Relaxed point defects in BaIn2Te4 (I422)

Each is one defect in a periodic cell, named by the atoms that it adds and removes. Nearby atoms may have rearranged, and its site needn't be the most stable one. Unless it was free, the lattice is the bulk crystal's, which may come from another functional.

One In vacancy (Ba9In17Te36, net moment 1 μB), relaxed in r2SCAN:
62
Lattice="-4.3417 4.3417 -10.7525 -21.7085 4.3417 -17.9208 -8.6834 17.3668 -7.1683" pbc="T T T"
Te -28.887 18.946 -30.541
In -26.025 21.688 -28.633
Te -27.616 20.194 -26.85
Te -24.557 23.236 -26.795
In -26.011 12.817 -25.443
Ba -21.725 21.67 -25.08
In -26.059 21.641 -24.991
In -21.627 8.578 -24.852
Te -24.505 11.484 -23.43
Te -23.212 15.792 -23.29
Te -20.168 18.901 -23.309
Te -24.469 20.148 -23.2
Te -20.161 10.24 -23.118
Te -22.988 7.069 -22.903
In -26.024 13.089 -21.682
Ba -17.365 8.696 -21.47
Ba -26.045 17.373 -21.51
In -21.69 17.368 -21.492
In -21.729 8.935 -21.091
Te -23.57 10.422 -19.761
Te -18.88 11.591 -19.811
Te -15.814 14.633 -19.71
Te -20.157 15.821 -19.702
Te -23.222 18.897 -19.671
Te -18.93 20.19 -19.745
Te -20.129 7.71 -18.968
Ba -21.802 12.941 -18.105
In -13.088 8.637 -17.941
In -17.388 13.083 -17.947
Ba -13.051 13.058 -17.899
Te -20.131 9.594 -16.882
Te -11.463 10.227 -16.262
Te -15.872 11.471 -16.18
Te -14.547 7.1 -16.083
Te -18.992 14.482 -16.105
Te -14.568 15.847 -16.136
Te -11.482 18.905 -16.128
Te -15.881 20.113 -16.139
Te -18.874 5.711 -15.915
In -12.958 8.672 -14.364
Ba -17.332 8.629 -14.337
In -17.359 13 -14.34
In -13.03 17.377 -14.341
Te -10.285 11.613 -12.711
Te -14.504 10.276 -12.63
Te -11.477 15.847 -12.556
Te -7.143 5.893 -12.48
Te -11.42 7.174 -12.544
In -8.72 4.325 -10.75
In -12.955 8.774 -10.809
In -8.729 13.047 -10.839
Ba -13.012 13.068 -10.756
In -12.995 17.403 -10.747
Ba -4.365 4.372 -10.633
Te -10.281 5.86 -8.955
Te -7.199 11.479 -9.044
Te -10.199 14.602 -8.979
Te -6.166 6.888 -8.811
In -8.664 13.027 -7.204
Te -5.664 10.272 -5.737
Te -5.867 1.556 -5.379
Ba -4.296 4.39 -3.61
